Relaxed structures from a DFT study of interstitial C near the interface of SiO2 on 4H-SiC(1-100)

They can include metastable forms and reference structures, such as a clean host or a free molecule. Learned potentials proposed many of the starting structures, and made any amorphous part.

A periodic cell (C81H4O69Si112, charge +1, net moment 1 μB), relaxed in HSE06:
266
Lattice="12.3112 0 0 0 10.0772 0 -0.1149 0.7693 25.09" pbc="T T T"
Si 7.628 5.15 0.212
Si 4.529 5.268 0.189
C 7.763 7.057 0.208
C 4.607 7.181 0.171
H 3.038 10.018 0.184
Si 1.481 5.284 0.328
C 1.492 7.174 0.252
Si 10.751 5.135 0.37
C 10.743 7.027 0.379
Si 6.099 2.677 1.149
Si 3.03 2.774 1.132
C 9.156 4.529 1.145
C 6.076 4.564 1.064
Si 3.058 7.752 1.145
Si 6.168 7.758 1.068
Si 12.298 2.639 1.171
Si 9.189 2.684 1.241
C 12.303 4.525 1.185
C 3.037 4.667 1.193
Si 9.216 7.745 1.211
Si 12.282 7.75 1.195
C 3.047 9.62 1.208
C 6.172 9.642 1.172
C 9.195 9.641 1.194
C 12.237 9.628 1.208
Si 4.596 0.192 2.031
C 1.532 2.077 2.037
C 4.553 2.09 2.01
Si 1.503 0.184 2.052
Si 7.668 0.179 2.101
Si 10.726 0.176 2.108
C 7.636 2.074 2.075
C 10.746 2.069 2.081
Si 6.112 5.206 2.884
Si 9.183 5.201 2.927
C 3.056 7.127 2.928
C 6.152 7.105 2.861
Si 3.048 5.241 2.956
Si 12.286 5.191 2.956
C 9.21 7.097 2.957
C 12.288 7.091 2.95
Si 1.516 2.696 3.819
Si 4.573 2.699 3.8
Si 7.654 2.696 3.833
Si 10.745 2.693 3.84
C 1.514 4.586 3.846
C 4.588 4.59 3.809
C 7.646 4.583 3.806
C 10.731 4.58 3.821
Si 1.515 7.737 3.829
Si 4.606 7.742 3.787
Si 7.666 7.725 3.817
Si 10.75 7.722 3.842
C 1.503 9.625 3.827
C 4.598 9.63 3.809
C 7.671 9.613 3.853
C 10.739 9.61 3.86
Si 3.05 0.174 4.699
Si 6.126 0.177 4.709
Si 9.206 0.172 4.736
Si 12.283 0.175 4.724
C 3.047 2.07 4.699
C 6.114 2.07 4.691
C 9.202 2.069 4.718
C 12.284 2.071 4.711
Si 1.507 5.217 5.616
Si 4.59 5.218 5.583
Si 7.66 5.216 5.586
Si 10.739 5.215 5.597
C 1.513 7.11 5.609
C 4.6 7.114 5.573
C 7.669 7.108 5.591
C 10.748 7.105 5.612
Si 3.044 2.696 6.467
Si 6.125 2.695 6.455
Si 9.21 2.696 6.488
Si 12.277 2.697 6.48
C 3.054 4.586 6.492
C 6.121 4.582 6.463
C 9.205 4.585 6.48
C 12.27 4.586 6.496
Si -0.03 7.733 6.5
Si 3.06 7.732 6.478
Si 6.135 7.736 6.469
Si 9.209 7.734 6.487
C -0.029 9.62 6.497
C 3.048 9.621 6.477
C 6.132 9.623 6.479
C 9.214 9.622 6.503
C 4.589 2.068 7.321
C 7.664 2.07 7.348
Si 4.59 10.251 7.347
C 1.498 2.07 7.352
C 10.751 2.078 7.391
Si 1.508 10.253 7.368
Si 7.672 10.255 7.364
Si 10.752 10.257 7.39
Si 6.123 5.216 8.226
C 6.145 7.107 8.239
Si 3.056 5.214 8.274
Si 9.21 5.219 8.255
Si 12.263 5.217 8.274
C -0.037 7.109 8.285
C 3.062 7.108 8.265
C 9.212 7.112 8.264
Si 1.489 2.688 9.115
Si 4.594 2.696 9.069
Si 7.665 2.699 9.11
C 1.492 4.578 9.14
C 7.657 4.586 9.09
Si 1.514 7.734 9.144
Si 4.622 7.724 9.128
Si 7.676 7.74 9.139
C 1.502 9.62 9.15
C 4.597 9.607 9.114
C 7.682 9.625 9.138
Si 10.753 2.704 9.174
C 4.611 4.585 9.161
C 10.728 4.596 9.204
Si 10.732 7.74 9.174
C 10.758 9.629 9.17
C 3.054 2.037 9.9
C 6.111 2.063 9.949
C 9.196 2.071 10.01
Si 3.061 10.218 9.996
Si 6.129 10.257 9.978
Si 9.218 10.267 10.033
C -0.012 2.087 10.097
Si -0.021 10.261 10.072
Si 7.651 5.227 10.83
Si 1.487 5.226 10.9
C 1.519 7.117 10.925
C 4.664 7.105 10.915
C 7.681 7.127 10.927
Si 4.65 5.212 10.964
Si 10.719 5.249 11.003
C 10.711 7.142 10.984
Si 3.038 2.691 11.592
Si 6.069 2.67 11.695
C 3.038 4.578 11.73
C 6.139 9.671 11.748
Si 9.211 2.681 11.774
C 6.21 4.544 11.848
C 9.123 4.559 11.771
Si 3.111 7.688 11.759
Si -0.03 7.752 11.797
Si 6.169 7.798 11.801
C 3.076 9.56 11.783
C 9.223 9.689 11.83
Si -0.009 2.743 11.903
C -0.04 4.638 11.906
Si 9.175 7.812 11.853
C -0.017 9.617 11.877
C 1.617 2.047 12.638
C 4.517 2.086 12.576
C 7.606 2.119 12.623
Si 4.592 10.274 12.633
Si 7.649 10.332 12.645
C 10.738 2.084 12.695
Si 1.573 10.22 12.67
Si 10.766 10.293 12.768
O 8.704 4.934 13.129
O 3.288 6.916 13.213
O 12.228 7.086 13.3
Si 2.995 5.328 13.427
O 6.366 7.489 13.439
Si 7.165 4.435 13.495
O 8.963 7.56 13.495
Si 0.096 5.491 13.578
H 10.671 2.472 13.719
O 2.122 2.525 13.921
O 7.323 2.828 13.866
H 4.633 9.825 14.041
Si 3.761 2.775 14.1
O 1.57 5.243 14.175
O 1.725 9.728 14.212
O 7.604 9.723 14.168
O 4.009 4.4 14.313
Si 7.636 8.098 14.274
O 10.828 9.858 14.364
O 11.408 5.045 14.776
O 6.695 5.106 14.867
O 4.187 2.085 15.475
Si 1.774 8.996 15.64
O 2.792 7.733 15.717
O 7.626 7.856 15.9
O 0.248 8.504 15.934
Si 11.23 9.421 15.861
Si 11.391 4.584 16.308
Si 6.063 5.154 16.339
O 11.087 3.005 16.417
O 5.049 6.398 16.42
O 9.966 8.687 16.577
O 2.294 10.075 16.745
Si 3.971 7.521 16.812
O 11.549 0.558 16.855
Si 4.209 2.822 16.908
O 5.514 3.765 16.943
O 10.083 5.277 17.013
O 2.986 3.855 17.13
O 0.449 4.881 17.138
Si 8.475 8.514 17.102
O 4.635 9.005 17.074
O 7.353 5.389 17.296
Si 11.756 1.989 17.489
O 0.987 2.393 17.723
Si 3.606 10.131 17.707
O 4.207 1.548 17.911
Si 1.557 3.905 17.858
Si 8.778 5.153 17.915
O 7.758 9.662 17.984
O 3.245 7.1 18.199
C 8.855 7.053 18.512
O 11.077 2.147 18.936
O 8.794 4.027 19.032
O 3.219 9.582 19.18
O 1.794 4.328 19.389
Si 3.324 8.001 19.547
O 9.13 7.255 19.626
Si 7.988 10.157 19.576
O 9.577 9.822 19.657
O 7.784 1.693 19.907
O 4.791 7.717 20.149
Si 8.508 3.12 20.384
O 2.063 7.62 20.445
O 11.688 8.173 20.358
Si 11.297 2.154 20.544
O 7.001 9.2 20.461
Si 10.676 9.385 20.782
Si 1.202 4.351 20.895
O 0.176 3.108 21.038
O 9.888 2.718 21.102
O 0.385 5.75 21.057
Si 0.609 7.356 21.081
Si 6.058 7.995 21.101
O 11.558 10.717 21.05
O 6.88 6.605 21.266
O 7.806 4.174 21.413
O 2.431 4.154 21.955
O 9.673 8.972 21.964
Si 7.79 5.621 22.197
O 9.213 6.426 22.358
O 5.457 8.314 22.543
O 0.626 7.908 22.58
Si 9.363 7.884 23.092
O 2.931 8.972 23.137
Si 2.743 4.508 23.509
Si 4.463 8.923 23.643
O 7.321 5.426 23.737
Si 1.405 8.792 23.668
O 0.76 10.298 23.701
O 4.983 10.476 23.745
O 4.094 5.414 23.766
O 7.653 0.892 23.874
O 10.493 0.862 23.909
O 1.458 5.42 23.916
O 7.985 8.219 23.919
H 10.683 5.493 24.047
O 10.638 8.104 24.063
Si 11.98 1.031 24.587
Si 6.178 1.105 24.573
Si 9.072 1.198 24.625
O 2.857 3.258 24.574
O -0.095 2.646 24.781
O 5.962 2.711 24.759
O 9.082 2.818 24.829

A periodic cell (C81H4O69Si112, charge +1, net moment 1 μB), relaxed in HSE06:
266
Lattice="12.3112 0 0 0 10.0772 0 -0.1149 0.7693 25.09" pbc="T T T"
Si 7.632 5.14 0.208
Si 4.53 5.262 0.186
C 7.761 7.048 0.204
C 1.492 7.17 0.24
C 4.608 7.176 0.163
H 3.039 10.017 0.18
Si 1.483 5.281 0.324
Si 10.75 5.131 0.364
C 10.741 7.023 0.364
Si 6.099 2.672 1.145
Si 3.03 2.77 1.134
C 9.158 4.525 1.144
C 6.077 4.558 1.059
Si 3.058 7.749 1.137
Si 6.167 7.753 1.064
Si 12.299 2.636 1.168
Si 9.19 2.68 1.239
C 12.303 4.523 1.179
C 3.037 4.664 1.191
Si 9.215 7.741 1.204
Si 12.281 7.747 1.183
C 3.047 9.617 1.202
C 6.172 9.636 1.168
C 9.196 9.637 1.19
C 12.239 9.625 1.202
Si 1.504 0.182 2.048
Si 4.596 0.189 2.028
C 1.532 2.074 2.037
C 4.554 2.087 2.009
Si 7.669 0.175 2.097
Si 10.728 0.172 2.104
C 7.637 2.071 2.073
C 10.748 2.066 2.079
Si 6.113 5.203 2.881
Si 9.184 5.199 2.925
C 3.056 7.127 2.921
C 6.151 7.102 2.858
C 12.287 7.09 2.941
Si 3.048 5.24 2.954
Si 12.286 5.19 2.952
C 9.21 7.095 2.951
Si 1.516 2.696 3.818
Si 4.574 2.698 3.8
Si 7.654 2.695 3.832
Si 10.745 2.693 3.838
C 1.514 4.586 3.843
C 4.588 4.589 3.807
C 7.647 4.582 3.805
C 10.731 4.58 3.82
Si 1.514 7.737 3.823
Si 4.606 7.741 3.784
Si 7.666 7.724 3.813
Si 10.75 7.721 3.837
C 1.503 9.624 3.824
C 4.598 9.629 3.806
C 7.671 9.612 3.85
C 10.739 9.609 3.857
Si 3.05 0.175 4.697
Si 6.127 0.178 4.707
Si 9.207 0.172 4.733
Si 12.283 0.175 4.721
C 3.047 2.071 4.699
C 6.115 2.071 4.69
C 9.203 2.069 4.717
C 12.285 2.072 4.71
Si 1.507 5.219 5.615
Si 4.59 5.219 5.582
Si 7.66 5.218 5.585
Si 10.739 5.217 5.596
C 1.512 7.112 5.605
C 4.599 7.115 5.571
C 7.67 7.109 5.589
C 10.748 7.107 5.608
Si 3.044 2.698 6.467
Si 6.125 2.697 6.455
Si 9.211 2.699 6.488
Si 12.278 2.7 6.48
C 3.054 4.589 6.493
C 6.121 4.585 6.463
C 9.206 4.588 6.48
C 12.27 4.589 6.496
Si -0.03 7.735 6.498
Si 3.059 7.735 6.476
Si 6.135 7.738 6.467
Si 9.209 7.736 6.485
C -0.029 9.623 6.495
C 3.048 9.624 6.475
C 6.133 9.625 6.478
C 9.215 9.625 6.502
C 4.589 2.072 7.322
C 7.665 2.075 7.348
Si 4.589 10.255 7.346
C 1.498 2.073 7.353
C 10.752 2.082 7.392
Si 1.508 10.257 7.368
Si 7.673 10.259 7.363
Si 10.753 10.261 7.389
Si 6.123 5.221 8.227
C 6.145 7.112 8.238
Si 3.055 5.219 8.275
Si 9.21 5.224 8.256
Si 12.263 5.221 8.275
C -0.038 7.114 8.284
C 3.061 7.113 8.263
C 9.212 7.117 8.263
Si 1.489 2.694 9.118
Si 4.594 2.702 9.071
Si 7.665 2.706 9.111
C 1.49 4.584 9.144
C 7.657 4.593 9.093
Si 1.513 7.739 9.144
Si 4.621 7.73 9.127
Si 7.676 7.747 9.138
C 1.503 9.625 9.149
C 4.597 9.613 9.113
C 7.682 9.632 9.137
Si 10.755 2.71 9.176
C 4.611 4.591 9.163
C 10.729 4.602 9.206
Si 10.732 7.745 9.174
C 10.76 9.634 9.17
C 3.054 2.044 9.905
C 6.112 2.072 9.951
C 9.197 2.078 10.01
Si 3.062 10.225 9.996
Si 6.129 10.266 9.976
Si 9.22 10.274 10.031
C -0.011 2.094 10.102
Si -0.019 10.268 10.073
Si 7.65 5.236 10.834
Si 1.485 5.233 10.905
C 1.517 7.124 10.925
C 4.662 7.113 10.913
C 7.68 7.135 10.926
Si 4.649 5.221 10.969
Si 10.719 5.256 11.006
C 10.71 7.15 10.986
Si 3.039 2.698 11.598
Si 6.07 2.683 11.698
C 3.036 4.586 11.733
C 6.139 9.681 11.744
Si 9.213 2.691 11.773
C 9.124 4.569 11.772
Si 3.11 7.697 11.758
Si -0.031 7.759 11.799
Si 6.167 7.807 11.799
C 3.077 9.569 11.784
C 9.225 9.698 11.827
Si -0.006 2.751 11.911
C -0.044 4.646 11.918
C 6.211 4.557 11.858
Si 9.173 7.821 11.855
C -0.014 9.624 11.877
C 4.521 2.096 12.58
C 7.608 2.132 12.62
Si 4.594 10.284 12.633
Si 7.65 10.347 12.635
C 1.622 2.053 12.651
C 10.738 2.092 12.697
Si 1.576 10.225 12.676
Si 10.769 10.301 12.766
O 8.71 4.943 13.131
O 3.281 6.925 13.211
O 12.225 7.095 13.303
Si 2.991 5.337 13.43
O 6.359 7.502 13.438
Si 7.173 4.447 13.511
O 8.953 7.576 13.497
Si 0.089 5.502 13.595
H 10.669 2.475 13.722
O 2.134 2.527 13.933
O 7.328 2.836 13.867
H 4.636 9.834 14.04
Si 3.773 2.79 14.108
O 1.567 5.248 14.181
O 1.73 9.723 14.215
O 7.6 9.747 14.158
O 4.012 4.418 14.313
Si 7.624 8.122 14.272
O 10.844 9.866 14.36
O 11.406 5.079 14.813
O 6.734 5.107 14.902
O 4.225 2.119 15.484
Si 1.785 8.983 15.64
O 2.818 7.729 15.708
O 7.594 7.912 15.896
O 0.253 8.489 15.929
Si 11.24 9.422 15.856
Si 11.406 4.577 16.335
O 11.135 2.988 16.402
Si 6.13 5.17 16.387
O 5.094 6.4 16.46
O 9.94 8.741 16.563
O 2.311 10.06 16.746
Si 3.991 7.516 16.812
O 11.598 0.546 16.852
Si 4.254 2.837 16.927
O 5.567 3.778 16.984
O 10.098 5.209 17.099
Si 8.437 8.609 17.085
O 4.653 8.999 17.081
O 3.031 3.871 17.161
O 0.474 4.874 17.151
O 7.433 5.43 17.338
Si 11.803 1.977 17.48
O 1.033 2.385 17.712
Si 3.622 10.127 17.709
O 4.228 1.544 17.91
Si 1.588 3.902 17.866
O 7.721 9.8 17.929
Si 8.801 4.992 17.992
O 3.232 7.095 18.18
C 8.798 7.493 18.611
O 11.121 2.135 18.927
O 8.726 3.763 18.974
O 9.008 6.397 19.064
O 3.235 9.571 19.183
O 1.796 4.309 19.406
Si 3.291 7.984 19.535
O 9.552 9.785 19.634
Si 7.952 10.114 19.558
O 7.723 1.599 20.031
O 4.733 7.65 20.174
Si 8.489 3.014 20.419
O 2 7.615 20.395
O 11.614 8.096 20.358
O 6.985 9.085 20.383
Si 11.313 2.108 20.536
Si 10.646 9.348 20.764
Si 1.199 4.319 20.908
O 11.565 10.658 21.013
O 9.895 2.643 21.102
O 0.181 3.066 21.054
O 0.376 5.714 21.078
Si 0.572 7.324 21.074
Si 6.027 7.929 21.085
O 6.847 6.54 21.257
O 7.838 4.141 21.404
O 2.432 4.128 21.963
O 9.634 8.973 21.952
Si 7.795 5.59 22.184
O 9.2 6.43 22.313
O 5.465 8.303 22.53
O 0.616 7.908 22.56
Si 9.344 7.876 23.077
O 2.934 8.956 23.121
Si 2.746 4.496 23.512
Si 4.467 8.91 23.63
O 7.346 5.405 23.732
Si 1.404 8.784 23.652
O 0.762 10.292 23.693
O 4.988 10.463 23.736
O 4.097 5.404 23.764
O 7.655 0.886 23.871
O 10.496 0.856 23.904
O 1.462 5.414 23.913
O 7.971 8.203 23.911
H 10.674 5.488 24.04
O 10.622 8.093 24.045
Si 11.984 1.026 24.581
Si 6.178 1.096 24.568
Si 9.075 1.194 24.62
O 2.859 3.25 24.578
O -0.093 2.642 24.778
O 5.96 2.703 24.756
O 9.085 2.814 24.826

A periodic cell (C81H4O69Si112), relaxed in HSE06:
266
Lattice="12.3112 0 0 0 10.0772 0 -0.1149 0.7693 25.09" pbc="T T T"
Si 7.628 5.153 0.198
Si 4.528 5.272 0.185
C 7.764 7.062 0.206
C 4.605 7.185 0.172
H 3.036 10.018 0.185
Si 1.48 5.287 0.329
C 1.49 7.175 0.252
Si 10.751 5.137 0.367
C 10.742 7.029 0.379
Si 6.098 2.683 1.148
Si 3.029 2.778 1.129
C 9.155 4.533 1.144
C 6.076 4.569 1.063
Si 3.056 7.754 1.142
Si 6.168 7.76 1.065
Si 12.297 2.641 1.171
Si 9.188 2.689 1.24
C 12.303 4.527 1.188
C 3.036 4.67 1.195
Si 9.214 7.747 1.21
Si 12.28 7.752 1.195
C 3.045 9.622 1.209
C 6.17 9.645 1.173
C 9.193 9.644 1.194
C 12.236 9.63 1.209
Si 4.595 0.195 2.03
C 1.532 2.079 2.038
C 4.552 2.093 2.01
Si 1.501 0.186 2.05
Si 7.667 0.181 2.099
Si 10.724 0.178 2.106
C 7.635 2.077 2.075
C 10.745 2.072 2.081
Si 6.112 5.209 2.88
Si 9.183 5.204 2.923
C 3.055 7.13 2.928
C 6.151 7.108 2.862
Si 3.047 5.243 2.955
Si 12.285 5.193 2.956
C 9.21 7.099 2.958
C 12.288 7.093 2.952
Si 1.516 2.699 3.818
Si 4.572 2.702 3.799
Si 7.653 2.698 3.832
Si 10.744 2.696 3.838
C 1.514 4.588 3.847
C 4.588 4.593 3.809
C 7.646 4.586 3.805
C 10.73 4.583 3.822
Si 1.515 7.739 3.829
Si 4.606 7.744 3.787
Si 7.666 7.727 3.816
Si 10.75 7.724 3.841
C 1.502 9.627 3.827
C 4.598 9.633 3.809
C 7.67 9.615 3.853
C 10.738 9.612 3.86
Si 3.05 0.177 4.699
Si 6.126 0.18 4.708
Si 9.205 0.174 4.735
Si 12.282 0.177 4.723
C 3.046 2.072 4.699
C 6.114 2.073 4.69
C 9.202 2.071 4.717
C 12.284 2.074 4.71
Si 1.507 5.219 5.617
Si 4.59 5.22 5.582
Si 7.66 5.219 5.585
Si 10.738 5.218 5.596
C 1.513 7.113 5.61
C 4.6 7.116 5.573
C 7.67 7.11 5.591
C 10.748 7.108 5.612
Si 3.044 2.698 6.466
Si 6.125 2.697 6.454
Si 9.21 2.698 6.487
Si 12.277 2.699 6.479
C 3.055 4.588 6.491
C 6.122 4.584 6.461
C 9.205 4.587 6.479
C 12.269 4.588 6.495
Si -0.03 7.734 6.501
Si 3.06 7.734 6.479
Si 6.135 7.738 6.47
Si 9.209 7.736 6.488
C -0.03 9.622 6.496
C 3.048 9.623 6.476
C 6.133 9.625 6.478
C 9.214 9.624 6.503
C 4.589 2.07 7.319
C 7.664 2.073 7.346
Si 4.59 10.253 7.347
C 1.498 2.071 7.35
C 10.751 2.08 7.389
Si 1.508 10.255 7.369
Si 7.673 10.257 7.365
Si 10.752 10.259 7.391
Si 6.124 5.218 8.226
C 6.146 7.11 8.238
Si 3.056 5.216 8.274
Si 9.21 5.222 8.255
Si 12.263 5.218 8.275
C -0.037 7.111 8.285
C 3.063 7.11 8.265
C 9.212 7.114 8.263
Si 1.489 2.689 9.116
Si 4.595 2.698 9.068
Si 7.665 2.702 9.111
C 1.492 4.58 9.138
C 7.657 4.589 9.087
Si 1.515 7.735 9.146
Si 4.624 7.726 9.132
Si 7.677 7.742 9.142
C 1.503 9.621 9.148
C 4.598 9.609 9.111
C 7.684 9.627 9.136
Si 10.754 2.705 9.175
C 4.611 4.587 9.157
C 10.729 4.598 9.202
Si 10.731 7.741 9.177
C 10.759 9.63 9.169
C 3.055 2.039 9.898
C 6.111 2.065 9.945
C 9.197 2.074 10.007
Si 3.063 10.22 9.996
Si 6.13 10.259 9.978
Si 9.22 10.268 10.036
C -0.012 2.087 10.094
Si -0.02 10.261 10.076
Si 7.651 5.23 10.831
Si 1.487 5.227 10.901
C 1.52 7.118 10.924
C 4.668 7.107 10.914
C 7.683 7.129 10.925
Si 4.652 5.214 10.965
Si 10.719 5.25 11.005
C 10.71 7.144 10.984
Si 3.038 2.691 11.593
Si 6.069 2.672 11.694
C 3.039 4.58 11.725
C 6.141 9.675 11.742
Si 9.212 2.683 11.774
C 6.21 4.545 11.841
C 9.123 4.561 11.768
Si 3.114 7.689 11.758
Si -0.031 7.751 11.8
Si 6.175 7.802 11.812
C 3.079 9.562 11.778
C 9.227 9.693 11.828
Si -0.009 2.743 11.903
C -0.039 4.638 11.901
Si 9.174 7.816 11.863
C -0.015 9.616 11.876
C 1.617 2.043 12.636
C 4.517 2.086 12.573
C 7.607 2.12 12.615
Si 4.596 10.275 12.632
Si 7.651 10.333 12.646
C 10.738 2.086 12.692
Si 1.575 10.214 12.676
Si 10.77 10.294 12.78
O 8.7 4.94 13.121
O 3.292 6.917 13.209
O 12.224 7.078 13.296
Si 2.996 5.329 13.426
O 6.377 7.504 13.441
Si 7.161 4.441 13.499
O 8.962 7.571 13.496
Si 0.091 5.483 13.584
H 10.675 2.475 13.716
O 2.121 2.525 13.915
O 7.321 2.83 13.855
H 4.636 9.823 14.037
Si 3.761 2.773 14.103
O 1.572 5.245 14.166
O 1.743 9.705 14.207
O 7.603 9.735 14.162
O 4.005 4.396 14.304
Si 7.642 8.109 14.31
O 10.852 9.87 14.366
O 11.411 5.013 14.765
O 6.657 5.11 14.846
O 4.181 2.077 15.471
Si 1.769 8.972 15.643
O 2.793 7.711 15.725
O 7.617 7.86 15.908
O 0.242 8.485 15.914
Si 11.21 9.399 15.878
Si 11.379 4.552 16.31
O 11.133 2.957 16.379
Si 6.101 5.144 16.358
O 5.054 6.374 16.44
O 9.938 8.687 16.546
O 2.294 10.056 16.738
Si 3.98 7.5 16.82
O 11.577 0.52 16.879
Si 4.218 2.816 16.909
O 5.521 3.749 16.928
O 10.095 5.224 17.007
O 2.998 3.85 17.136
O 0.459 4.851 17.118
O 4.633 8.991 17.071
Si 8.481 8.412 17.2
O 7.399 5.335 17.262
Si 11.779 1.964 17.483
O 1.015 2.364 17.713
Si 3.606 10.118 17.701
Si 1.558 3.885 17.849
O 4.206 1.535 17.903
Si 8.815 5.242 17.992
O 7.768 9.667 17.993
O 3.25 7.091 18.21
C 8.824 7.028 18.555
O 11.115 2.163 18.932
O 8.808 4.011 19.033
O 3.218 9.578 19.177
O 1.781 4.31 19.386
Si 3.327 7.999 19.552
Si 7.982 10.163 19.561
O 9.008 7.361 19.704
O 9.589 9.933 19.678
O 7.75 1.702 19.914
O 4.788 7.722 20.168
Si 8.508 3.118 20.362
O 11.687 8.179 20.354
Si 11.293 2.139 20.542
O 2.062 7.624 20.451
O 6.982 9.239 20.49
Si 10.662 9.392 20.76
Si 1.186 4.344 20.889
O 9.881 2.688 21.1
O 0.164 3.105 21.059
O 0.387 5.751 21.056
Si 0.598 7.36 21.07
Si 6.072 8.012 21.1
O 11.583 10.706 21.052
O 6.862 6.611 21.305
O 7.822 4.172 21.424
O 2.423 4.153 21.954
O 9.685 8.989 21.974
Si 7.801 5.621 22.186
O 9.218 6.423 22.402
O 5.458 8.328 22.549
O 0.625 7.898 22.58
Si 9.366 7.896 23.085
O 2.927 8.975 23.144
Si 2.736 4.508 23.502
Si 4.462 8.928 23.638
O 7.318 5.421 23.736
Si 1.398 8.788 23.66
O 0.76 10.298 23.707
O 4.086 5.416 23.767
O 4.968 10.486 23.757
O 7.646 0.899 23.879
O 10.492 0.867 23.915
O 1.453 5.418 23.922
O 7.993 8.245 23.929
H 10.694 5.486 24.049
O 10.64 8.115 24.069
Si 11.979 1.032 24.584
Si 6.172 1.11 24.571
Si 9.069 1.201 24.62
O 2.855 3.261 24.574
O -0.094 2.647 24.785
O 5.957 2.716 24.762
O 9.081 2.82 24.831
